Relaxed structures from a DFT study of H on O's site in a stack of monoclinic HfO2(010) between Mo(110) electrodes

They can include metastable forms and reference structures, such as a clean host or a free molecule. Learned potentials proposed many of the starting structures, and made any amorphous part.

A periodic cell (HHf56Mo75O111), relaxed in r2SCAN:
243
Lattice="10.59 0 0 -1.6816 10.0883 0 0.6864 0.2743 29.7696" pbc="T T T"
Mo 3.642 1.618 0.019
Mo 6.457 2.228 0.005
Mo 1.218 3.606 0.043
Mo 6.774 7.624 0.036
Mo 9.112 2.893 0.077
Mo 1.366 6.326 0.138
Mo 1.658 8.911 0.092
Mo 8.972 0.211 0.186
Mo 6.651 5.017 0.165
Mo 4.916 0.596 2.171
Mo 7.566 1.242 2.187
Mo 2.429 2.602 2.229
Mo 5.128 3.276 2.174
Mo 7.877 3.966 2.201
Mo -0.063 4.606 2.224
Mo 2.694 5.303 2.186
Mo 5.362 5.943 2.204
Mo 8.119 6.682 2.232
Mo 0.218 7.27 2.222
Mo 2.983 7.991 2.178
Mo 5.663 8.655 2.19
Mo 8.404 9.347 2.232
Mo 0.507 9.998 2.2
Mo -0.238 1.929 2.258
Mo 8.817 0.248 4.432
Mo 0.948 0.918 4.433
Mo 3.661 1.596 4.405
Mo 6.371 2.282 4.4
Mo 9.061 2.944 4.427
Mo 1.204 3.612 4.424
Mo 3.923 4.291 4.431
Mo 6.612 4.961 4.437
Mo 9.34 5.629 4.444
Mo 1.456 6.286 4.418
Mo 4.179 6.976 4.414
Mo 6.883 7.636 4.406
Mo 1.726 8.983 4.389
Mo 4.425 9.664 4.427
Mo -0.992 8.325 4.458
Mo 4.901 0.575 6.623
Mo 7.6 1.262 6.609
Mo 10.294 1.932 6.643
Mo 2.463 2.626 6.629
Mo 2.675 5.281 6.61
Mo 0.248 7.325 6.647
Mo 2.917 7.966 6.589
Mo 8.329 9.302 6.626
Mo 5.13 3.27 6.655
Mo 7.869 3.965 6.65
Mo -0.033 4.625 6.65
Mo 5.433 5.977 6.673
Mo 8.08 6.638 6.699
Mo 5.634 8.648 6.663
Mo 0.502 10.024 6.656
Mo 0.89 0.858 8.657
Mo 6.389 2.255 8.692
Mo 3.983 7.024 8.678
Mo 8.736 0.215 8.827
Mo 9.022 2.921 8.832
Mo 1.396 3.549 8.756
Mo 9.446 5.581 8.796
Mo -0.995 8.299 8.846
Mo 1.763 9.068 8.774
Mo 4.454 9.735 8.812
Mo 3.998 4.295 8.922
Mo 6.516 5.019 8.946
Mo 1.43 6.172 8.936
Mo 3.638 1.676 9.025
Mo 7.027 7.667 8.961
O 1.767 1.955 10.173
H 5.132 4.511 10.348
O 3.438 8.54 10.288
O 0.465 9.109 10.437
O 9.556 4.181 10.457
O 9.064 1.454 10.563
O 6.711 6.373 10.711
O 1.471 6.42 10.979
Hf 0.109 2.578 11.286
Hf 5.301 2.566 11.299
Hf 5.01 7.485 11.276
Hf -0.272 7.393 11.407
Hf 2.753 4.941 11.626
Hf 7.981 4.883 11.608
Hf 2.115 9.724 11.712
Hf 7.457 9.879 11.784
O 5.436 0.806 12.276
O 4.447 5.91 12.346
O 0.204 0.819 12.377
O 9.672 5.848 12.476
O 6.703 3.523 12.593
O 1.423 3.558 12.598
O 6.038 8.545 12.689
O 4.058 3.462 12.779
O 8.68 8.451 12.794
O 9.394 3.369 12.889
O 0.759 8.472 12.877
O 3.367 8.456 12.898
O 2.851 0.859 13.112
O 8.093 0.854 13.177
O 7.191 5.89 13.265
O 1.998 5.827 13.396
Hf 0.19 4.835 13.885
Hf 5.469 4.864 13.852
Hf -0.54 9.853 13.862
Hf 4.697 9.874 13.851
Hf 2.806 2.574 14.258
Hf 8.107 2.591 14.28
Hf 7.315 7.612 14.303
Hf 2.034 7.597 14.36
O 1.069 1.539 14.902
O 6.305 1.554 14.881
O 5.459 6.623 14.907
O 0.191 6.596 14.964
O 4.216 3.977 15.325
O 8.72 9.016 15.326
O 1.576 3.941 15.41
O 6.859 3.977 15.376
O 9.52 3.987 15.375
O 3.432 9.028 15.383
O 6.071 9.02 15.386
O 0.775 9.025 15.454
O 3.693 1.547 15.787
O 8.995 1.544 15.784
O 8.135 6.595 15.844
O 2.85 6.602 15.925
Hf 0.17 2.578 16.445
Hf 5.451 2.584 16.434
Hf -0.668 7.63 16.477
Hf 4.631 7.624 16.48
Hf 2.873 4.821 16.906
Hf 8.166 4.83 16.893
Hf 2.048 9.891 16.904
Hf 7.337 9.886 16.88
O 5.486 0.848 17.526
O 10.78 0.828 17.512
O 4.658 5.855 17.526
O 9.921 5.875 17.547
O 1.448 3.449 17.931
O 6.746 3.451 17.91
O 5.909 8.499 17.929
O 4.1 3.44 18.021
O 9.395 3.436 18.008
O 0.617 8.491 17.954
O 3.264 8.505 18.042
O 8.546 8.498 18.008
O 2.838 0.838 18.422
O 8.124 0.831 18.403
O 2.007 5.864 18.448
O 7.286 5.871 18.428
Hf 0.227 4.842 19.058
Hf 5.525 4.837 19.06
Hf -0.614 9.888 19.052
Hf 4.678 9.886 19.058
Hf 2.809 2.585 19.502
Hf 8.112 2.582 19.48
Hf 1.966 7.624 19.504
Hf 7.258 7.623 19.487
O 6.339 1.548 20.128
O 1.046 1.553 20.11
O 0.197 6.598 20.124
O 5.482 6.595 20.125
O 4.237 3.977 20.549
O 9.527 3.978 20.513
O 3.388 9.018 20.547
O 8.681 9.012 20.507
O 1.593 3.978 20.622
O 6.887 3.971 20.605
O 0.736 9.021 20.623
O 6.03 9.01 20.621
O 8.997 1.543 20.991
O 3.684 1.559 21.041
O 8.129 6.589 21.02
O 2.835 6.594 21.056
Hf 0.172 2.6 21.645
Hf -0.699 7.635 21.648
Hf 5.469 2.589 21.653
Hf 4.603 7.616 21.673
Hf 2.891 4.846 22.118
Hf 8.168 4.837 22.086
Hf 2.023 9.88 22.092
Hf 7.312 9.884 22.066
O 5.479 0.839 22.724
O 10.782 0.82 22.675
O 4.669 5.859 22.734
O 9.945 5.861 22.687
O 6.773 3.442 23.12
O 9.408 3.422 23.133
O 1.49 3.473 23.131
O 0.566 8.514 23.141
O 3.212 8.495 23.23
O 5.851 8.489 23.166
O 8.502 8.477 23.163
O 4.134 3.455 23.257
O 8.12 0.79 23.605
O 2.901 0.79 23.68
O 2.04 5.891 23.687
O 7.31 5.873 23.668
Hf 0.23 4.877 24.229
Hf -0.69 9.9 24.239
Hf 5.556 4.823 24.291
Hf 4.609 9.898 24.26
Hf 2.866 2.565 24.685
Hf 8.186 2.554 24.651
Hf 1.868 7.664 24.711
Hf 7.205 7.658 24.682
O 1.096 1.599 25.173
O 0.106 6.644 25.251
O 6.429 1.502 25.362
O 5.425 6.587 25.35
O 9.544 4 25.572
O 8.543 9.065 25.638
O 6.951 3.889 25.776
O 4.324 4.033 25.837
O 3.255 9.053 25.766
O 1.635 3.933 25.899
O 0.58 8.987 25.877
O 5.894 8.984 25.888
O 9.253 1.493 26.099
O 3.889 1.671 26.253
O 2.703 6.65 26.333
O 8.003 6.686 26.307
Hf 4.463 7.655 26.797
Hf 0.356 2.567 26.896
Hf 9.742 7.691 26.871
Hf 5.704 2.568 26.993
Hf 8.306 4.829 27.16
Hf 2.977 4.852 27.208
Hf 6.992 10.065 27.229
Hf 1.553 10.153 27.253
O 1.495 1.023 27.624
O 10.045 5.838 27.645
O 7.2 1.319 27.928
O 9.361 3.267 27.933
O 4.54 5.997 28.068
O 6.671 4.099 28.282
O 8.5 9.059 28.318
O 4.941 0.346 28.414
Mo 10.031 6.024 29.64
Mo 5.021 9.983 29.571
Mo 1.691 1.299 29.663
Mo 4.533 4.501 29.7
Mo 4.957 7.303 29.733
Mo -0.315 8.579 29.723

A periodic cell (HHf56Mo75O111), relaxed in r2SCAN:
243
Lattice="10.59 0 0 -1.6816 10.0883 0 0.6864 0.2743 29.7696" pbc="T T T"
Mo 3.649 1.629 0.008
Mo 6.484 2.242 -0.001
Mo 1.233 3.614 0.039
Mo 6.789 7.639 0.027
Mo 9.13 2.912 0.072
Mo 1.391 6.332 0.127
Mo 1.682 8.921 0.082
Mo 8.987 0.222 0.173
Mo 6.668 5.033 0.166
Mo 4.942 0.609 2.155
Mo 7.593 1.258 2.186
Mo -0.218 1.94 2.248
Mo 2.45 2.619 2.215
Mo 5.153 3.287 2.161
Mo 7.901 3.981 2.193
Mo -0.042 4.623 2.218
Mo 2.717 5.322 2.171
Mo 5.39 5.96 2.198
Mo 8.148 6.697 2.224
Mo 0.243 7.286 2.214
Mo 3.005 8.006 2.171
Mo 5.689 8.669 2.183
Mo 8.426 9.36 2.219
Mo 0.529 10.014 2.192
Mo 8.843 0.261 4.421
Mo 0.972 0.932 4.422
Mo 3.683 1.617 4.388
Mo 6.396 2.296 4.385
Mo 9.092 2.96 4.424
Mo 1.222 3.629 4.406
Mo 3.945 4.311 4.409
Mo 6.641 4.979 4.421
Mo 9.361 5.651 4.436
Mo 1.475 6.306 4.409
Mo 4.204 6.997 4.404
Mo 6.912 7.662 4.409
Mo -0.972 8.341 4.45
Mo 1.746 9.004 4.386
Mo 4.449 9.684 4.421
Mo 4.921 0.582 6.592
Mo 7.628 1.278 6.595
Mo 10.303 1.939 6.638
Mo 2.495 2.639 6.597
Mo 5.155 3.297 6.623
Mo 7.889 3.988 6.632
Mo -0.009 4.631 6.646
Mo 2.705 5.298 6.59
Mo 0.27 7.345 6.648
Mo 2.929 7.989 6.586
Mo 8.376 9.34 6.643
Mo 0.518 10.043 6.634
Mo 5.452 6.002 6.656
Mo 8.108 6.665 6.687
Mo 5.668 8.669 6.663
Mo 1.015 0.962 8.696
Mo 6.408 2.256 8.661
Mo 1.292 3.586 8.685
Mo 3.994 7.032 8.67
Mo 8.768 0.238 8.822
Mo 9.012 2.936 8.834
Mo 3.984 4.352 8.835
Mo 9.424 5.609 8.801
Mo -0.978 8.332 8.847
Mo 1.768 9.149 8.808
Mo 4.492 9.738 8.8
Mo 3.662 1.648 8.887
Mo 6.532 5.06 8.926
Mo 1.433 6.181 8.927
Mo 7.043 7.695 8.955
H 5.367 4.477 10.217
O 3.442 8.551 10.269
O 3.505 3.097 10.537
O 9.511 4.201 10.457
O 0.444 9.089 10.463
O 9.014 1.472 10.575
O 6.72 6.44 10.714
O 1.495 6.409 10.977
Hf 5.311 2.546 11.321
Hf 0.008 2.599 11.324
Hf 4.966 7.444 11.293
Hf -0.26 7.34 11.381
Hf 2.694 4.827 11.613
Hf 7.934 4.914 11.599
Hf 2.087 9.655 11.737
Hf 7.442 9.858 11.759
O 0.224 0.8 12.306
O 5.398 0.773 12.265
O 4.427 5.816 12.275
O 9.645 5.842 12.494
O 1.388 3.484 12.629
O 6.683 3.516 12.588
O 6.01 8.537 12.672
O 8.648 8.454 12.803
O 4.096 3.437 12.936
O 9.352 3.379 12.893
O 0.738 8.428 12.888
O 3.356 8.402 12.891
O 2.837 0.831 13.103
O 8.082 0.84 13.174
O 7.148 5.886 13.265
O 1.978 5.775 13.387
Hf 0.166 4.817 13.899
Hf 5.438 4.838 13.879
Hf -0.563 9.833 13.851
Hf 4.684 9.854 13.852
Hf 2.791 2.55 14.286
Hf 8.079 2.57 14.287
Hf 7.29 7.605 14.3
Hf 2.015 7.55 14.364
O 1.03 1.508 14.897
O 6.283 1.535 14.878
O 5.409 6.625 14.892
O 0.179 6.567 14.976
O 8.701 9.001 15.329
O 1.555 3.915 15.423
O 4.2 3.976 15.402
O 6.837 3.96 15.376
O 9.498 3.966 15.38
O 0.754 9.001 15.449
O 3.408 9.006 15.373
O 6.05 9.011 15.382
O 3.675 1.524 15.8
O 8.968 1.529 15.792
O 8.11 6.58 15.838
O 2.824 6.581 15.939
Hf 0.15 2.56 16.451
Hf 5.434 2.568 16.451
Hf -0.689 7.62 16.479
Hf 4.606 7.609 16.487
Hf 2.858 4.798 16.922
Hf 8.149 4.82 16.898
Hf 2.027 9.866 16.907
Hf 7.319 9.87 16.884
O 5.469 0.826 17.529
O 10.761 0.812 17.516
O 4.639 5.849 17.543
O 9.9 5.863 17.548
O 1.432 3.433 17.938
O 6.732 3.441 17.912
O 5.893 8.488 17.928
O 4.089 3.422 18.045
O 9.38 3.423 18.01
O 0.599 8.477 17.953
O 3.246 8.489 18.045
O 8.53 8.482 18.01
O 2.823 0.822 18.425
O 8.11 0.818 18.407
O 7.271 5.86 18.432
O 1.99 5.85 18.463
Hf 0.212 4.832 19.062
Hf 5.51 4.827 19.07
Hf -0.628 9.876 19.057
Hf 4.664 9.875 19.064
Hf 2.795 2.57 19.512
Hf 8.099 2.57 19.485
Hf 1.951 7.61 19.511
Hf 7.244 7.612 19.493
O 1.031 1.54 20.114
O 6.325 1.539 20.129
O 0.181 6.589 20.127
O 5.471 6.585 20.133
O 9.513 3.969 20.516
O 3.376 9.009 20.55
O 8.667 9.003 20.509
O 1.579 3.967 20.626
O 4.225 3.97 20.561
O 6.875 3.961 20.609
O 0.724 9.011 20.625
O 6.018 9.001 20.623
O 3.673 1.549 21.046
O 8.984 1.535 20.994
O 8.117 6.58 21.023
O 2.822 6.587 21.062
Hf 0.16 2.593 21.651
Hf 5.459 2.582 21.66
Hf -0.711 7.628 21.654
Hf 4.591 7.609 21.68
Hf 2.88 4.838 22.122
Hf 8.157 4.829 22.091
Hf 2.013 9.871 22.097
Hf 7.301 9.877 22.071
O 5.47 0.832 22.725
O 10.771 0.813 22.676
O 4.658 5.853 22.739
O 9.935 5.853 22.688
O 6.764 3.438 23.125
O 9.399 3.415 23.134
O 1.481 3.468 23.132
O 0.558 8.509 23.14
O 3.205 8.489 23.233
O 5.843 8.485 23.167
O 8.494 8.471 23.165
O 4.126 3.449 23.26
O 8.112 0.787 23.607
O 2.893 0.785 23.68
O 2.032 5.886 23.69
O 7.302 5.869 23.671
Hf 0.223 4.873 24.233
Hf -0.696 9.898 24.242
Hf 5.548 4.821 24.297
Hf 4.603 9.897 24.264
Hf 2.861 2.561 24.689
Hf 8.179 2.551 24.658
Hf 1.861 7.658 24.714
Hf 7.196 7.654 24.685
O 1.088 1.597 25.171
O 0.099 6.644 25.247
O 6.423 1.5 25.363
O 5.419 6.587 25.352
O 9.534 4.002 25.572
O 8.534 9.065 25.638
O 6.945 3.886 25.785
O 4.319 4.032 25.838
O 3.245 9.057 25.77
O 1.629 3.932 25.9
O 0.574 8.986 25.875
O 5.886 8.985 25.887
O 9.252 1.492 26.096
O 3.887 1.67 26.248
O 2.7 6.65 26.333
O 8 6.686 26.307
Hf 4.458 7.66 26.801
Hf 0.354 2.563 26.899
Hf 9.739 7.694 26.872
Hf 5.698 2.564 26.999
Hf 8.302 4.833 27.165
Hf 2.973 4.851 27.208
Hf 1.563 10.145 27.249
Hf 6.993 10.063 27.227
O 1.507 1.025 27.617
O 10.045 5.84 27.639
O 7.213 1.333 27.924
O 9.358 3.271 27.93
O 4.538 6.004 28.067
O 6.655 4.116 28.294
O 8.517 9.073 28.312
O 4.957 0.366 28.403
Mo 10.058 6.034 29.634
Mo 5.039 10.003 29.571
Mo 1.707 1.307 29.652
Mo 4.569 4.505 29.677
Mo 4.983 7.317 29.722
Mo -0.291 8.591 29.711

A periodic cell (HHf56Mo75O111), relaxed in r2SCAN:
243
Lattice="10.59 0 0 -1.6816 10.0883 0 0.6864 0.2743 29.7696" pbc="T T T"
Mo 3.684 1.591 0.016
Mo 1.264 3.594 0.036
Mo 6.837 7.608 0.026
Mo 9.157 2.879 0.069
Mo 1.429 6.302 0.118
Mo 1.716 8.896 0.075
Mo 9.024 0.201 0.168
Mo 6.702 4.997 0.176
Mo 4.986 0.572 2.15
Mo 7.642 1.221 2.181
Mo -0.168 1.908 2.249
Mo 2.497 2.583 2.22
Mo 5.196 3.249 2.162
Mo 7.95 3.95 2.195
Mo 0.012 4.584 2.212
Mo 2.764 5.278 2.169
Mo 5.428 5.927 2.187
Mo 8.196 6.665 2.208
Mo 0.294 7.252 2.209
Mo 3.052 7.971 2.167
Mo 5.736 8.639 2.18
Mo 8.476 9.328 2.212
Mo 0.577 9.981 2.198
Mo 8.907 0.223 4.417
Mo 1.024 0.893 4.426
Mo 3.737 1.583 4.399
Mo 6.45 2.25 4.389
Mo 9.161 2.911 4.425
Mo 1.29 3.59 4.41
Mo 3.99 4.266 4.401
Mo 6.689 4.936 4.41
Mo 9.431 5.607 4.428
Mo 1.531 6.265 4.407
Mo 4.249 6.952 4.39
Mo 6.973 7.624 4.405
Mo -0.918 8.3 4.443
Mo 1.797 8.965 4.386
Mo 4.503 9.64 4.41
Mo 4.981 0.526 6.612
Mo 7.69 1.223 6.586
Mo 10.388 1.904 6.646
Mo 2.526 2.579 6.621
Mo 5.226 3.244 6.637
Mo 7.973 3.955 6.593
Mo 2.761 5.254 6.609
Mo 5.497 5.941 6.641
Mo 0.325 7.294 6.634
Mo 3.005 7.94 6.564
Mo 5.727 8.599 6.633
Mo 0.582 9.996 6.64
Mo 0.059 4.583 6.652
Mo 8.16 6.613 6.673
Mo 8.458 9.318 6.671
Mo 6.542 2.377 8.658
Mo 4.051 7.046 8.651
Mo 8.836 0.174 8.774
Mo 9.104 2.894 8.797
Mo 1.466 3.443 8.8
Mo 9.49 5.551 8.774
Mo -0.961 8.265 8.803
Mo 1.776 8.89 8.811
Mo 4.551 9.649 8.817
Mo 1.27 0.856 8.867
Mo 3.845 1.53 8.9
Mo 3.979 4.211 8.904
Mo 6.575 5.012 8.853
Mo 1.458 6.167 8.934
Mo 7.067 7.632 8.951
O 5.706 1.153 10.039
O 3.436 8.525 10.276
O 0.257 9.258 10.376
O 9.009 1.443 10.515
O 9.5 4.169 10.451
H 4.417 4.405 10.635
O 6.629 6.292 10.682
O 1.434 6.422 10.982
Hf 0.021 2.612 11.318
Hf 5.204 2.638 11.343
Hf 4.973 7.443 11.275
Hf -0.296 7.401 11.357
Hf 2.667 4.915 11.642
Hf 7.928 4.889 11.612
Hf 2.029 9.788 11.729
Hf 7.374 9.894 11.779
O 10.706 0.851 12.368
O 4.359 5.93 12.393
O 9.609 5.892 12.444
O 5.229 0.89 12.473
O 1.318 3.549 12.638
O 6.601 3.553 12.605
O 5.956 8.559 12.683
O 3.948 3.473 12.842
O 0.693 8.496 12.829
O 8.594 8.489 12.799
O 9.271 3.428 12.884
O 3.275 8.485 12.894
O 2.702 0.883 13.098
O 7.986 0.891 13.138
O 7.122 5.91 13.259
O 1.906 5.831 13.395
Hf 0.102 4.863 13.89
Hf 5.393 4.885 13.877
Hf -0.624 9.86 13.857
Hf 4.607 9.891 13.853
Hf 2.72 2.576 14.291
Hf 8.03 2.596 14.305
Hf 1.968 7.609 14.347
Hf 7.248 7.628 14.309
O 0.987 1.535 14.922
O 6.279 1.551 14.944
O 5.404 6.636 14.926
O 0.111 6.62 14.951
O 8.654 9.024 15.338
O 1.502 3.954 15.421
O 4.153 3.988 15.357
O 6.795 3.993 15.385
O 9.453 3.992 15.38
O 0.711 9.035 15.435
O 3.366 9.036 15.39
O 6.01 9.032 15.393
O 3.637 1.546 15.787
O 8.942 1.547 15.781
O 8.074 6.603 15.845
O 2.788 6.611 15.913
Hf 0.105 2.589 16.458
Hf 5.39 2.594 16.454
Hf -0.731 7.643 16.481
Hf 4.568 7.639 16.489
Hf 2.814 4.834 16.912
Hf 8.106 4.844 16.9
Hf 1.986 9.892 16.907
Hf 7.276 9.892 16.886
O 10.714 0.84 17.528
O 5.412 0.857 17.55
O 4.594 5.872 17.539
O 9.867 5.884 17.546
O 1.394 3.458 17.938
O 6.69 3.462 17.919
O 0.562 8.502 17.948
O 5.853 8.508 17.937
O 9.337 3.448 18.012
O 4.042 3.453 18.034
O 3.207 8.511 18.047
O 8.49 8.505 18.012
O 2.778 0.848 18.419
O 8.063 0.844 18.401
O 7.232 5.882 18.433
O 1.95 5.876 18.451
Hf 5.472 4.848 19.067
Hf 0.176 4.852 19.061
Hf -0.665 9.898 19.055
Hf 4.626 9.896 19.065
Hf 2.762 2.59 19.51
Hf 8.064 2.588 19.49
Hf 1.919 7.63 19.513
Hf 7.211 7.631 19.497
O 1.003 1.558 20.118
O 6.298 1.555 20.139
O 0.15 6.607 20.126
O 5.439 6.603 20.133
O 9.484 3.984 20.518
O 8.639 9.018 20.512
O 1.549 3.987 20.625
O 4.196 3.983 20.558
O 6.843 3.98 20.612
O 0.695 9.029 20.624
O 3.347 9.024 20.553
O 5.988 9.018 20.628
O 8.959 1.548 20.992
O 3.646 1.564 21.043
O 8.088 6.596 21.026
O 2.795 6.6 21.059
Hf 0.134 2.607 21.653
Hf 5.431 2.597 21.664
Hf -0.737 7.642 21.655
Hf 4.565 7.623 21.683
Hf 2.856 4.85 22.121
Hf 8.132 4.842 22.091
Hf 1.989 9.885 22.095
Hf 7.278 9.889 22.071
O 5.446 0.845 22.729
O 10.749 0.826 22.68
O 4.636 5.864 22.74
O 9.913 5.865 22.688
O 6.742 3.448 23.127
O 9.376 3.427 23.135
O 1.46 3.477 23.133
O 0.539 8.518 23.139
O 3.184 8.501 23.234
O 5.824 8.493 23.17
O 8.473 8.483 23.169
O 4.104 3.461 23.259
O 8.091 0.797 23.607
O 2.873 0.795 23.681
O 2.014 5.894 23.689
O 7.283 5.878 23.674
Hf 0.204 4.881 24.23
Hf -0.712 9.907 24.242
Hf 5.529 4.83 24.298
Hf 4.586 9.905 24.263
Hf 2.849 2.568 24.694
Hf 8.166 2.558 24.661
Hf 1.848 7.665 24.714
Hf 7.18 7.661 24.69
O 1.078 1.603 25.174
O 0.085 6.651 25.243
O 6.413 1.504 25.365
O 5.402 6.596 25.355
O 9.522 4.006 25.572
O 8.521 9.07 25.643
O 6.934 3.891 25.791
O 4.31 4.034 25.837
O 3.231 9.064 25.772
O 1.622 3.935 25.907
O 0.562 8.991 25.874
O 5.875 8.992 25.89
O 9.246 1.496 26.094
O 3.884 1.671 26.246
O 2.693 6.656 26.332
O 7.989 6.689 26.311
Hf 4.448 7.669 26.81
Hf 0.352 2.559 26.903
Hf 9.734 7.693 26.873
Hf 5.697 2.557 27.003
Hf 8.296 4.833 27.164
Hf 2.971 4.857 27.208
Hf 1.573 10.138 27.244
Hf 7.007 10.055 27.222
O 1.524 1.03 27.619
O 10.046 5.832 27.626
O 7.225 1.326 27.919
O 9.36 3.274 27.933
O 4.549 6.001 28.061
O 6.658 4.096 28.306
O 8.538 9.058 28.306
O 4.979 0.346 28.389
Mo 10.111 6.021 29.616
Mo 5.074 9.978 29.563
Mo 1.737 1.283 29.657
Mo 4.608 4.472 29.663
Mo 5.02 7.283 29.73
Mo -0.243 8.563 29.708
Mo 7.207 2.487 29.764
